Relaxed surfaces of C4N4S3 (Pbcn)

Miller indices refer to the conventional cell with roughly a = 3.9 Å, b = 16.9 Å, c = 10.9 Å. A slab's termination, or an adsorbate's site, needn't be the most stable one. Unless it was free, the lattice is the bulk crystal's, which may come from another functional.

A (110) slab (48 C, 48 N and 36 S atoms), relaxed in r2SCAN+rVV10:
132
Lattice="10.7612 0 0 0 17.1232 0 0 0 23.9986" pbc="T T F"
N 6.839 5.482 6.813
S 6.381 6.999 6.818
N 9.303 14.044 6.813
S 9.761 15.561 6.818
N 4.241 0.183 7.087
N 1.139 8.745 7.087
S 8.008 4.568 7.304
S 8.133 13.129 7.304
N 9.686 1.879 7.35
N 6.456 10.441 7.35
C 9.226 0.824 7.485
C 6.915 9.386 7.485
C 3.778 1.11 7.604
C 7.456 8.078 7.605
C 1.603 9.672 7.604
C 8.686 16.639 7.605
S 4.295 3.58 7.887
S 1.085 12.142 7.887
N 9.197 5.199 8.094
N 6.945 13.761 8.094
C 3.232 2.274 8.212
C 2.149 10.836 8.212
C 8.662 7.927 8.293
C 7.48 16.488 8.293
N 3.849 4.982 8.476
N 1.531 13.544 8.476
S 9.704 6.603 8.634
S 6.438 15.165 8.634
C 6.927 0.527 8.893
C 2.031 2.146 8.911
C 9.215 9.088 8.893
C 3.349 10.708 8.911
C 1.481 0.844 9.023
C 3.899 9.405 9.023
N 4.345 8.343 9.14
N 1.036 16.904 9.14
S 2.682 5.642 9.285
S 2.698 14.203 9.285
N 6.484 1.466 9.407
N 9.658 10.027 9.407
S 0.994 3.238 9.739
S 4.386 11.799 9.739
N 1.494 4.744 9.765
N 3.886 13.305 9.765
N 6.852 4.649 10.546
N 9.289 13.21 10.546
S 6.375 6.161 10.575
S 9.766 14.723 10.575
N 1.095 7.945 10.819
N 4.285 16.507 10.819
S 8.04 3.734 10.992
S 8.102 12.295 10.992
N 9.655 1.061 11.181
N 6.487 9.622 11.181
C 3.838 0.313 11.346
C 6.914 8.551 11.284
C 1.542 8.875 11.346
C 9.228 17.112 11.284
C 7.448 7.239 11.375
C 8.694 15.801 11.375
S 4.348 2.787 11.66
S 1.033 11.349 11.66
N 9.237 4.378 11.766
N 6.905 12.94 11.766
C 3.287 1.47 11.958
C 8.668 7.092 12.041
C 2.094 10.031 11.958
C 7.474 15.654 12.041
N 3.857 4.184 12.233
N 1.524 12.745 12.233
S 9.729 5.774 12.339
S 6.413 14.336 12.339
C 2.067 1.323 12.624
C 3.313 9.884 12.624
C 1.534 0.011 12.715
C 9.219 8.248 12.653
C 3.847 8.572 12.715
C 6.923 16.81 12.653
N 4.274 7.501 12.818
N 1.106 16.063 12.818
S 2.659 4.828 13.007
S 2.721 13.39 13.007
N 6.476 0.616 13.179
N 9.666 9.178 13.179
S 0.995 2.4 13.424
S 4.386 10.962 13.424
N 1.472 3.913 13.453
N 3.909 12.475 13.453
N 6.875 3.818 14.234
N 9.267 12.38 14.234
S 6.375 5.324 14.26
S 9.767 13.885 14.26
N 1.103 7.096 14.592
N 4.277 15.658 14.592
S 8.063 2.92 14.714
S 8.079 11.482 14.714
N 9.725 0.219 14.858
N 6.416 8.781 14.858
C 6.862 7.718 14.975
C 9.28 16.28 14.975
C 7.412 6.416 15.087
C 1.547 8.035 15.106
C 8.73 14.977 15.087
C 3.834 16.597 15.106
S 4.323 1.959 15.365
S 1.058 10.52 15.365
N 9.23 3.579 15.522
N 6.912 12.141 15.522
C 3.281 0.635 15.706
C 2.099 9.196 15.706
C 8.613 6.288 15.787
C 7.529 14.849 15.787
N 3.816 3.362 15.905
N 1.564 11.924 15.905
S 9.676 4.982 16.111
S 6.466 13.543 16.111
C 2.075 0.484 16.393
C 9.159 7.451 16.395
C 3.305 9.046 16.393
C 6.983 16.013 16.395
C 3.846 7.737 16.514
C 1.535 16.299 16.514
N 4.305 6.683 16.648
N 1.075 15.244 16.648
S 2.628 3.994 16.694
S 2.753 12.556 16.694
N 9.622 8.378 16.912
N 6.52 16.94 16.912
S 1.001 1.562 17.18
N 1.458 3.079 17.186
S 4.38 10.124 17.18
N 3.923 11.641 17.186

A (100) slab (48 C, 48 N and 36 S atoms), relaxed in r2SCAN+rVV10:
132
Lattice="10.7612 0 0 0 16.7021 0 0 0 25.0665" pbc="T T F"
N 1.168 7.41 6.829
N 6.549 9.292 6.829
S 6.421 5.797 6.892
S 1.04 10.905 6.892
C 6.985 8.264 7.136
C 1.604 8.438 7.136
N 6.855 4.298 7.173
N 1.474 12.404 7.173
C 7.502 6.986 7.484
C 2.122 9.716 7.484
S 8.001 3.469 7.84
S 2.621 13.233 7.84
C 8.7 6.94 8.199
C 3.319 9.762 8.199
N 9.679 0.816 8.445
N 4.298 15.886 8.445
N 9.194 4.214 8.517
N 3.813 12.488 8.517
S 4.316 2.659 8.615
C 9.274 8.178 8.584
C 3.894 8.524 8.584
S 9.697 14.043 8.615
C 3.821 0.181 8.792
S 9.716 5.687 8.793
S 4.335 11.015 8.793
C 9.202 16.521 8.792
N 3.857 4.143 8.925
N 4.362 7.522 8.927
N 9.743 9.18 8.927
N 9.237 12.559 8.925
C 3.262 1.428 9.178
C 8.642 15.274 9.178
S 2.682 4.929 9.599
S 8.063 11.773 9.599
C 2.058 1.417 9.886
C 7.438 15.285 9.886
C 1.524 0.149 10.233
N 1.504 4.123 10.239
N 6.885 12.58 10.239
C 6.905 16.553 10.233
N 6.482 0.886 10.537
S 1.009 2.637 10.49
S 6.39 14.066 10.49
N 1.102 15.816 10.537
N 1.132 7.464 10.689
N 6.512 9.238 10.689
S 6.386 5.721 10.771
S 1.006 10.981 10.771
N 6.861 4.232 11.038
C 6.932 8.204 10.998
C 1.552 8.498 10.998
N 1.481 12.471 11.038
C 7.459 6.933 11.347
C 2.079 9.769 11.347
S 8.043 3.418 11.66
S 2.662 13.284 11.66
C 8.677 6.914 12.031
C 3.297 9.788 12.031
N 9.689 0.823 12.321
N 9.242 4.197 12.294
N 3.862 12.505 12.294
N 4.309 15.879 12.321
C 9.234 8.164 12.407
C 3.854 8.538 12.407
S 4.353 2.673 12.48
S 9.733 14.029 12.48
S 9.733 5.678 12.586
S 4.353 11.024 12.586
C 3.854 0.187 12.66
N 4.309 7.528 12.745
N 9.689 9.174 12.745
C 9.234 16.516 12.66
N 3.862 4.154 12.773
N 9.242 12.548 12.773
C 3.297 1.437 13.036
C 8.677 15.265 13.036
S 2.662 4.933 13.406
S 8.043 11.769 13.406
C 2.079 1.418 13.72
C 7.459 15.284 13.72
N 1.481 4.12 14.029
N 6.861 12.583 14.029
C 1.552 0.147 14.068
C 6.932 16.555 14.068
S 1.006 2.63 14.296
S 6.386 14.072 14.296
N 6.512 0.887 14.378
N 1.132 15.815 14.378
N 1.102 7.465 14.529
N 6.482 9.237 14.529
S 6.39 5.715 14.577
S 1.009 10.988 14.577
N 6.885 4.229 14.828
C 6.905 8.202 14.833
C 1.524 8.5 14.833
N 1.504 12.474 14.828
C 7.438 6.934 15.181
C 2.058 9.768 15.181
S 8.063 3.422 15.468
S 2.682 13.28 15.468
C 8.642 6.923 15.888
C 3.262 9.779 15.888
N 9.743 0.829 16.139
N 9.237 4.208 16.142
N 3.857 12.494 16.142
N 4.362 15.873 16.139
S 4.335 2.664 16.274
C 9.202 8.17 16.274
C 3.821 8.532 16.274
S 9.716 14.038 16.274
C 3.894 0.173 16.483
N 3.813 4.137 16.55
S 9.697 5.692 16.451
S 4.316 11.01 16.451
N 9.194 12.565 16.55
C 9.274 16.529 16.483
N 4.298 7.535 16.622
N 9.679 9.167 16.622
C 3.319 1.411 16.867
C 8.7 15.291 16.867
S 2.621 4.882 17.227
S 8.001 11.82 17.227
C 2.122 1.365 17.583
C 7.502 15.337 17.583
C 1.604 0.087 17.931
N 1.474 4.053 17.894
N 6.855 12.649 17.894
C 6.985 16.615 17.931
N 6.549 0.941 18.237
S 1.04 2.554 18.174
S 6.421 14.148 18.174
N 1.168 15.761 18.237

A (111) slab (64 C, 64 N and 48 S atoms), relaxed in r2SCAN+rVV10:
176
Lattice="11.4039 0 0 1.2493 17.0776 0 0 0 29.6322" pbc="T T F"
S 9.435 7.193 6.806
N 9.744 5.643 6.931
N 9.551 10.627 7.395
C 9.885 9.546 7.641
S 10.636 4.659 7.756
S 11.454 13.181 7.837
N 1.383 13.995 7.75
C 10.285 8.207 7.899
S 1.924 15.477 7.891
N 10.122 13.928 8.147
C 12.134 16.662 8.229
C 0.131 0.846 8.276
N 0.688 1.861 8.287
S 9.567 15.383 8.445
C 10.755 16.627 8.448
C 8.861 0.778 8.754
N 3.334 8.544 8.784
N 11.571 5.221 8.87
C 11.217 7.982 8.912
N 8.328 1.773 9.013
C 3.67 9.448 9.427
S 0.6 6.591 9.546
S 3.281 11.954 9.519
C 11.649 9.113 9.654
N 6.834 16.872 9.796
C 5.071 0.774 10.138
C 4.07 10.583 10.182
N 3.608 13.336 10.224
S 8.159 6.415 10.305
N 11.985 10.029 10.278
N 8.506 4.875 10.421
C 4.451 1.987 10.542
S 5.653 3.211 10.587
C 2.437 0.69 10.743
N 3.153 16.74 10.716
C 3.082 1.952 10.814
N 8.313 9.857 10.8
N 5.127 4.646 11.011
C 8.624 8.78 11.094
S 9.418 3.893 11.228
C 4.95 10.386 11.247
N 11.468 13.228 11.23
S 1.907 3.122 11.263
S 10.139 12.403 11.278
S 3.811 5.4 11.391
C 9.006 7.445 11.386
S 4.48 13.927 11.382
S 12.011 14.71 11.385
N 2.468 4.595 11.451
C 5.32 9.049 11.54
N 8.807 13.142 11.62
N 5.608 7.959 11.805
C 10.814 15.878 11.783
C 10.186 0.074 11.86
N 10.691 1.115 11.897
S 8.249 14.587 11.966
C 9.437 15.828 12.014
N 5.364 12.957 12.233
N 10.353 4.477 12.337
N 1.995 7.843 12.314
C 9.935 7.232 12.406
S 5.731 11.42 12.374
C 8.798 17.037 12.396
N 7.024 0.935 12.735
S 10.748 5.85 13.027
C 2.319 8.75 12.958
S 1.921 11.26 13.093
C 10.347 8.364 13.158
N 5.617 16.133 13.356
C 3.847 0.029 13.705
C 2.728 9.878 13.717
S 6.922 5.657 13.782
N 10.671 9.272 13.799
N 2.296 12.629 13.802
N 7.278 4.116 13.9
C 3.216 1.238 14.102
S 4.412 2.469 14.168
N 1.93 15.975 14.199
C 2.453 17.007 14.241
C 1.838 1.196 14.329
N 7.088 9.117 14.403
N 3.864 3.91 14.547
C 7.375 8.019 14.635
S 0.646 2.365 14.736
S 8.186 3.129 14.706
C 3.653 9.66 14.741
S 8.872 11.677 14.747
N 10.207 12.493 14.715
N 1.197 3.842 14.918
S 2.532 4.658 14.885
C 7.751 6.675 14.891
S 3.218 13.205 14.927
S 10.757 13.97 14.896
C 4.029 8.316 14.997
N 7.54 12.425 15.086
N 4.315 7.218 15.229
C 9.566 15.139 15.303
N 9.474 0.36 15.433
C 10.2 16.406 15.392
S 6.992 13.865 15.464
C 8.188 15.097 15.531
N 4.126 12.219 15.732
N 9.108 3.705 15.83
N 0.733 7.062 15.834
C 8.676 6.457 15.915
S 4.482 10.678 15.85
C 7.557 16.305 15.927
N 5.787 0.201 16.276
S 9.483 5.075 16.539
C 1.057 7.971 16.474
S 12.06 10.484 16.605
C 9.085 7.585 16.674
N 4.38 15.4 16.897
C 1.469 9.102 17.226
C 3.856 16.376 17.236
S 5.673 4.915 17.258
N 9.409 8.492 17.319
N 1.051 11.858 17.295
N 6.04 3.378 17.399
C 1.967 0.507 17.618
S 3.155 1.748 17.667
N 12.117 15.219 17.736
C 0.59 0.457 17.849
N 5.796 8.376 17.827
C 1.218 16.261 17.772
N 2.597 3.193 18.012
C 6.084 7.286 18.092
S 10.797 1.624 18.247
C 2.398 8.89 18.246
S 7.593 10.935 18.241
N 8.936 11.739 18.181
S 6.924 2.408 18.25
N 11.34 3.107 18.403
S 1.265 3.932 18.354
C 6.454 5.949 18.386
S 1.986 12.442 18.404
S 9.496 13.212 18.37
C 2.78 7.554 18.539
N 6.277 11.689 18.621
N 3.091 6.478 18.832
C 8.322 14.383 18.818
C 8.967 15.645 18.889
N 9.5 16.673 18.916
S 5.751 13.123 19.045
C 6.952 14.347 19.09
N 2.898 11.46 19.211
S 3.245 9.92 19.327
N 7.796 2.999 19.408
C 7.334 5.752 19.45
N 10.823 6.306 19.355
C 6.333 15.561 19.494
N 5.819 16.541 19.837
C 11.159 7.222 19.978
S 8.123 4.381 20.113
S 10.804 9.744 20.086
C 7.734 6.887 20.206
N 3.076 14.562 20.619
C 11.59 8.353 20.72
N 8.07 7.791 20.848
N 11.237 11.114 20.762
C 2.543 15.557 20.878
S 1.837 0.952 21.187
C 1.898 16.785 21.184
N 10.716 14.473 21.345
C 11.273 15.489 21.356
C 11.923 16.751 21.403
N 1.281 2.407 21.485
S 9.48 0.858 21.742
C 1.119 8.128 21.733
S 11.354 3.154 21.795
N 10.021 2.34 21.882
S 12.172 11.675 21.877
C 1.519 6.789 21.992
N 1.853 5.707 22.238
N 1.66 10.692 22.701
S 1.969 9.141 22.826

A (101) slab (48 C, 48 N and 36 S atoms), relaxed in r2SCAN+rVV10 with the first 53 atoms held:
132
Lattice="11.4039 0 0 0 16.7021 0 0 0 26.2011" pbc="T T F"
N 5.822 9.198 11.086
S 5.732 14.042 11.073
C 6.295 16.527 11.062
N 5.774 0.847 11.221
S 5.696 5.691 11.176
C 2.382 9.788 11.311
C 6.129 8.176 11.536
N 6.068 4.206 11.592
C 2.777 8.526 11.828
N 2.838 12.496 11.772
C 6.524 6.915 12.053
N 3.131 15.855 12.143
S 3.209 11.011 12.188
C 2.611 0.175 12.302
S 3.173 2.66 12.291
N 3.084 7.504 12.278
N 2.623 4.145 12.384
C 1.979 1.436 12.459
S 6.991 3.408 12.572
S 1.289 4.943 12.572
C 0.6 1.436 12.686
C 11.372 0.175 12.843
N 11.36 4.145 12.761
S 10.81 2.66 12.854
N 10.899 7.504 12.867
S 10.773 11.011 12.957
N 10.852 15.855 13.002
C 7.459 6.915 13.092
C 11.206 8.526 13.317
N 11.145 12.496 13.373
N 7.915 4.206 13.553
C 7.854 8.176 13.609
C 0.197 9.788 13.834
N 8.208 0.847 13.923
S 8.287 5.691 13.969
N 8.161 9.198 14.059
S 8.25 14.042 14.072
C 7.688 16.527 14.083
N 7.7 12.557 14.165
C 7.056 15.266 14.24
S 6.367 11.759 14.353
S 0.665 13.294 14.353
N 5.033 12.557 14.542
C 5.677 15.266 14.467
N 4.572 9.198 14.648
S 4.483 14.042 14.635
C 5.045 16.527 14.624
S 4.447 5.691 14.738
N 4.525 0.847 14.783
C 1.132 9.788 14.873
C 4.879 8.176 15.097
N 1.588 12.496 15.333
C 1.528 8.526 15.39
N 10.726 0.91 6.721
S 10.797 14.129 6.91
C 10.193 16.595 6.877
N 10.297 12.63 7.041
C 9.575 15.326 7.043
S 8.984 11.811 7.273
C 8.198 15.292 7.271
N 7.633 12.565 7.445
C 7.519 16.534 7.376
N 6.951 0.835 7.48
N 7.038 9.227 7.538
S 7.043 14.035 7.489
S 6.965 5.733 7.589
N 7.297 4.242 8.003
C 7.38 8.21 7.973
C 7.795 6.947 8.473
N 4.298 15.799 8.549
S 4.423 2.612 8.642
C 3.808 0.137 8.688
C 3.209 1.417 8.841
N 3.904 4.105 8.789
S 8.211 3.429 8.976
S 2.592 4.925 9.021
C 1.838 1.451 9.111
N 1.242 4.172 9.245
N 0.769 7.529 9.221
C 1.183 0.206 9.289
S 0.671 2.694 9.324
S 0.687 11.009 9.344
C 8.725 6.926 9.513
N 0.644 15.898 9.467
C 1.092 8.532 9.701
N 1.037 12.495 9.764
N 9.137 4.207 9.967
C 9.133 8.18 10.038
C 1.486 9.786 10.24
N 9.431 0.862 10.344
S 9.533 5.686 10.388
N 9.449 9.201 10.482
S 9.497 14.045 10.493
C 8.926 16.534 10.502
N 8.951 12.559 10.615
C 8.303 15.268 10.662
S 7.617 11.762 10.81
S 1.938 13.291 10.766
C 6.926 15.266 10.899
N 6.286 12.558 10.998
N 4.824 4.206 15.153
C 5.254 6.917 15.634
S 1.965 11.012 15.736
S 1.878 2.652 15.867
N 1.324 4.138 15.935
N 1.843 7.511 15.852
N 1.877 15.838 15.908
C 1.345 0.161 15.998
C 0.698 1.421 16.097
S 11.398 4.933 16.136
S 5.733 3.43 16.16
C 10.727 1.424 16.335
N 10.071 4.136 16.359
N 9.583 7.5 16.39
C 10.079 0.172 16.514
S 9.536 2.65 16.49
S 9.534 11.005 16.519
C 6.147 6.931 16.707
N 9.525 15.872 16.684
C 9.912 8.509 16.85
N 9.944 12.478 16.945
N 6.619 4.228 17.171
C 6.538 8.193 17.234
C 10.331 9.753 17.389
S 6.958 5.716 17.601
N 6.859 9.205 17.695
S 10.87 13.23 17.95
C 11.264 9.712 18.425
C 0.285 8.438 18.895
N 0.361 12.41 18.935
N 0.643 7.414 19.299
S 0.69 10.91 19.33

A (010) slab (16 C, 16 N and 12 S atoms), relaxed in r2SCAN+rVV10:
44
Lattice="3.7744 0 0 0 10.7612 0 0 0 31.8366" pbc="T T F"
S 0 8.071 6.81
N 0.625 6.871 7.586
N 3.15 9.271 7.586
S 0.88 6.374 9.074
S 2.895 9.768 9.074
C 0.333 7.456 10.29
C 3.442 8.686 10.29
N 1.036 1.062 10.895
N 2.739 4.318 10.895
C 0.684 6.918 11.557
C 3.09 9.224 11.557
C 0.7 1.525 11.902
C 3.075 3.856 11.902
N 1.003 6.5 12.589
N 2.772 9.642 12.589
C 0.336 2.079 13.158
C 3.438 3.302 13.158
S 0.891 1.009 14.384
S 2.883 4.371 14.384
S 1.887 8.071 15.17
N 0.62 1.494 15.871
N 3.154 3.886 15.871
N 1.267 6.875 15.966
N 2.507 9.267 15.966
S 0 2.69 16.666
S 0.996 6.39 17.453
S 2.779 9.752 17.453
C 1.551 7.459 18.678
C 2.223 8.683 18.678
N 0.884 1.119 19.248
N 2.89 4.261 19.248
C 1.188 6.905 19.934
C 2.587 9.236 19.934
C 1.203 1.537 20.28
C 2.572 3.844 20.28
N 0.851 6.443 20.941
N 2.923 9.699 20.941
C 1.555 2.076 21.546
C 2.22 3.305 21.546
S 1.007 0.993 22.762
S 2.767 4.387 22.762
N 1.263 1.49 24.251
N 2.512 3.89 24.251
S 1.887 2.69 25.027

A (001) slab (32 C, 32 N and 24 S atoms), relaxed in r2SCAN+rVV10:
88
Lattice="3.7744 0 0 0 16.7021 0 0 0 33.1104" pbc="T T F"
S 0.868 2.635 6.778
N 0.971 7.492 6.777
S 1.02 10.986 6.778
N 0.916 15.843 6.777
C 0.618 0.151 7.26
N 0.656 4.124 7.274
C 1.269 8.502 7.26
N 1.232 12.475 7.274
C 0.297 1.409 7.838
C 1.59 9.76 7.838
S 0.055 4.928 8.47
S 1.833 13.279 8.47
C 3.414 1.421 9.069
C 2.247 9.772 9.069
C 3.042 0.165 9.617
C 2.62 8.516 9.617
N 3.198 4.138 9.664
N 2.464 12.489 9.664
S 2.89 2.657 10.145
N 2.949 7.499 10.061
S 2.772 11.008 10.145
N 2.713 15.85 10.061
S 1.016 5.691 12.173
S 0.871 14.042 12.173
N 1.001 0.846 12.26
N 0.886 9.197 12.26
N 1.285 4.206 12.662
C 1.209 8.176 12.7
N 0.603 12.557 12.662
C 0.678 16.527 12.7
C 1.567 6.914 13.246
C 0.321 15.265 13.246
S 1.9 3.408 13.859
S 3.761 11.759 13.859
C 2.234 6.914 14.474
C 3.428 15.265 14.474
C 2.586 8.176 15.021
C 3.076 16.527 15.021
N 2.517 4.205 15.056
N 3.144 12.556 15.056
N 2.76 0.848 15.461
S 2.786 5.69 15.545
N 2.902 9.199 15.461
S 2.876 14.041 15.545
S 0.899 2.661 17.565
N 0.873 7.503 17.649
S 0.988 11.012 17.565
N 1.015 15.854 17.649
C 0.699 0.175 18.09
N 0.63 4.146 18.054
C 1.189 8.526 18.09
N 1.257 12.497 18.054
C 0.346 1.437 18.637
C 1.541 9.788 18.637
S 0.013 4.943 19.251
S 1.874 13.294 19.251
C 3.454 1.437 19.865
C 2.208 9.788 19.865
C 3.097 0.175 20.41
N 3.172 4.145 20.448
C 2.565 8.527 20.41
N 2.49 12.497 20.448
S 2.903 2.66 20.937
N 2.888 7.505 20.851
S 2.758 11.011 20.937
N 2.773 15.856 20.851
N 1.062 0.852 23.049
S 1.003 5.694 22.966
N 0.825 9.203 23.049
S 0.885 14.045 22.966
N 1.311 4.213 23.446
N 0.577 12.564 23.446
C 1.155 8.186 23.494
C 0.733 16.537 23.494
C 1.527 6.93 24.042
C 0.36 15.281 24.042
S 1.942 3.423 24.641
S 3.72 11.774 24.641
C 2.184 6.942 25.273
C 3.478 15.293 25.273
N 2.543 4.227 25.836
N 3.119 12.578 25.836
C 2.505 8.2 25.851
C 3.156 16.551 25.851
N 2.858 0.859 26.333
S 2.755 5.716 26.333
N 2.803 9.21 26.333
S 2.907 14.067 26.333

A (021) slab (48 C, 48 N and 36 S atoms), relaxed in r2SCAN+rVV10:
132
Lattice="3.7744 0 0 0 27.2428 0 0 0 33.3888" pbc="T T F"
N 0.902 6.337 6.718
N 0.985 19.958 6.718
C 1.254 6.169 7.808
N 1.274 13.156 7.763
C 0.633 19.791 7.808
N 0.614 26.777 7.763
S 3.77 0.958 7.897
S 1.891 14.58 7.897
S 1.033 11.828 8.6
S 0.854 25.449 8.6
N 2.976 9.062 8.768
N 2.686 22.684 8.768
C 1.614 5.887 9.155
C 0.273 19.509 9.155
N 3.142 1.413 9.254
C 2.64 8.068 9.255
N 2.52 15.035 9.254
C 3.022 21.689 9.255
S 1.049 4.299 9.483
S 0.838 17.921 9.483
C 2.275 6.857 9.902
C 3.386 20.478 9.902
C 1.58 11.91 10.226
C 0.307 25.531 10.226
S 2.867 0.857 10.718
S 2.795 14.479 10.718
C 1.232 10.701 10.885
C 0.655 24.322 10.885
N 1.3 3.755 10.956
C 2.244 12.875 10.989
N 0.587 17.376 10.956
C 3.418 26.496 10.989
N 0.919 9.734 11.439
N 0.968 23.355 11.439
S 2.816 6.953 11.534
S 2.846 20.574 11.534
S 1.906 4.231 12.321
C 2.596 12.519 12.319
S 3.756 17.852 12.321
C 3.066 26.14 12.319
N 2.526 5.662 12.413
N 3.136 19.283 12.413
N 1.006 1.388 13.409
N 2.916 12.234 13.395
N 0.881 15.009 13.409
N 2.746 25.856 13.395
N 0.629 7.97 14.326
N 1.258 21.591 14.326
S 0.012 9.404 14.43
S 1.875 23.025 14.43
C 0.684 1.108 14.486
C 1.203 14.73 14.486
S 0.896 6.671 15.197
S 0.991 20.292 15.197
N 2.755 3.907 15.356
N 2.907 17.528 15.356
C 0.327 0.765 15.816
N 3.167 9.861 15.793
C 1.561 14.387 15.816
N 2.495 23.482 15.793
C 3.075 2.937 15.902
C 2.587 16.558 15.902
S 1.008 12.79 16.125
S 0.88 26.411 16.125
C 3.431 1.734 16.568
C 2.231 15.356 16.568
C 0.344 6.767 16.821
C 1.544 20.388 16.821
S 2.895 9.333 17.264
S 2.767 22.955 17.264
C 0.7 5.565 17.487
C 1.188 19.186 17.487
C 3.448 7.736 17.573
N 1.28 12.262 17.596
C 2.214 21.358 17.573
N 0.608 25.884 17.596
N 1.02 4.595 18.033
N 0.868 18.216 18.033
S 2.879 1.831 18.191
S 2.783 15.452 18.191
C 3.09 7.393 18.903
C 2.571 21.015 18.903
S 1.9 12.719 18.959
S 3.762 26.341 18.959
N 3.146 0.532 19.062
N 2.516 14.153 19.062
N 2.768 7.114 19.98
N 1.028 9.889 19.994
N 2.894 20.735 19.98
N 0.859 23.51 19.994
N 1.248 2.84 20.975
N 0.639 16.461 20.975
S 1.869 4.27 21.068
C 0.709 9.604 21.07
S 0.019 17.892 21.068
C 1.178 23.226 21.07
S 0.959 1.548 21.855
N 2.806 12.389 21.95
S 0.928 15.17 21.855
N 2.855 26.011 21.95
N 2.475 4.746 22.433
C 0.357 9.248 22.399
N 3.187 18.368 22.433
C 1.531 22.87 22.399
C 3.119 11.422 22.504
C 2.542 25.043 22.504
S 0.908 7.644 22.671
S 0.98 21.266 22.671
C 3.467 10.213 23.163
C 2.194 23.835 23.163
C 1.499 1.645 23.487
C 0.388 15.266 23.487
S 2.726 4.202 23.906
S 2.936 17.823 23.906
C 1.135 0.434 24.134
N 0.633 7.088 24.135
C 0.753 14.055 24.134
N 1.254 20.71 24.135
C 2.161 2.614 24.234
C 3.501 16.236 24.234
N 1.089 13.06 24.62
N 0.798 26.682 24.62
S 2.92 10.295 24.789
S 2.742 23.917 24.789
S 0.004 7.543 25.492
S 1.883 21.165 25.492
C 2.521 2.332 25.58
N 3.161 8.967 25.625
C 3.141 15.954 25.58
N 2.501 22.588 25.625
N 2.872 2.165 26.671
N 2.789 15.786 26.671

A (012) slab (48 C, 48 N and 36 S atoms), relaxed in r2SCAN+rVV10 with the first 62 atoms held:
132
Lattice="3.7744 0 0 0 35.0947 0 0 0 32.5212" pbc="T T F"
C 1.194 6.936 12.545
C 1.552 8.303 12.676
C 1.194 24.15 12.652
N 2.759 14.755 12.918
S 0.998 21.623 12.912
N 3.155 29.041 13.549
N 2.506 11.436 13.567
C 1.552 23.116 13.557
S 2.886 30.605 13.558
S 0.889 1.19 13.842
C 2.222 8.679 13.843
N 1.268 20.359 13.833
N 0.619 2.754 13.851
S 2.776 10.172 14.487
N 1.015 17.04 14.482
S 0 3.88 14.745
C 2.58 7.645 14.748
C 2.222 23.492 14.724
C 2.58 24.859 14.855
N 2.902 25.967 14.959
N 1.015 32.974 15.002
C 0.693 34.082 15.105
C 0.335 0.354 15.237
C 0.693 16.201 15.213
S 1.887 19.966 15.216
N 2.902 6.807 15.478
S 0.889 13.674 15.473
N 3.155 3.487 16.128
C 0.335 15.167 16.118
N 2.506 21.092 16.109
S 2.776 22.656 16.119
C 3.439 0.73 16.404
N 0.619 12.41 16.393
S 0.998 28.336 16.402
N 1.268 29.9 16.412
S 2.886 2.223 17.048
N 0.872 9.091 17.043
C 3.439 15.543 17.285
S 1.887 31.026 17.306
C 3.082 34.791 17.308
C 3.082 16.911 17.416
N 2.759 18.018 17.52
N 0.872 25.025 17.562
C 1.194 26.133 17.666
C 1.194 8.252 17.773
S 0 12.018 17.776
C 1.552 27.5 17.797
S 0.998 5.725 18.034
N 2.759 33.953 18.039
C 1.552 7.218 18.678
N 3.155 13.143 18.67
S 2.886 14.707 18.679
N 2.506 30.633 18.688
N 1.268 4.461 18.954
S 0.889 20.388 18.963
N 0.619 21.951 18.973
C 2.222 27.876 18.964
N 1.015 1.142 19.603
S 2.776 29.369 19.609
C 2.222 7.594 19.845
C 2.58 26.843 19.869
C 2.58 8.962 19.976
N 0.869 5.667 6.623
C 1.208 4.906 7.428
S 0.992 2.411 7.776
C 1.556 3.915 8.386
N 1.213 1.156 8.721
S 0.855 17.155 8.732
N 0.598 18.725 8.763
N 0.98 32.858 9.262
C 2.216 4.298 9.55
C 2.588 5.661 9.693
N 1.034 13.838 9.746
S 3.748 19.806 9.699
N 2.932 6.755 9.851
C 0.682 14.928 9.921
C 0.652 32.068 10.042
S 1.819 0.783 10.108
C 0.313 16.288 10.112
S 0.856 29.561 10.353
N 2.447 1.91 10.995
S 2.754 3.471 10.961
C 0.305 31.061 10.983
N 3.132 19.395 11.073
S 1.007 9.134 11.274
N 1.259 10.698 11.297
C 3.429 16.637 11.289
N 0.61 28.294 11.273
N 0.863 24.958 11.891
S 2.875 18.111 11.977
S 1.884 11.817 12.181
C 3.083 15.588 12.183
C 3.425 31.439 12.154
C 3.067 32.807 12.29
N 2.742 33.911 12.413
N 0.874 5.826 12.465
S 3.77 27.912 12.656
S 0.005 23.08 19.865
N 2.9 10.072 20.056
N 1.032 17.082 20.108
C 0.707 18.186 20.231
C 0.691 0.309 20.339
S 1.89 4.08 20.341
C 0.35 19.553 20.367
S 0.9 32.882 20.544
N 2.911 26.034 20.63
N 2.515 5.2 21.224
S 2.768 6.763 21.247
N 3.165 22.698 21.248
C 0.345 34.356 21.232
N 0.642 31.597 21.449
N 1.328 13.988 21.526
C 3.469 19.932 21.538
S 1.021 12.426 21.56
S 2.918 21.431 22.168
S 1.956 15.115 22.413
C 3.462 34.704 22.41
C 3.123 18.925 22.479
C 3.093 0.97 22.6
N 0.842 9.143 22.67
N 2.741 2.059 22.775
C 1.186 10.237 22.828
S 0.027 31.186 22.822
C 1.558 11.6 22.971
N 2.794 18.134 23.259
N 2.561 14.742 23.801
N 3.176 32.267 23.759
S 2.92 33.837 23.789
C 2.218 11.982 24.135
S 2.783 13.486 24.745
C 2.566 10.991 25.094
N 2.906 10.231 25.898
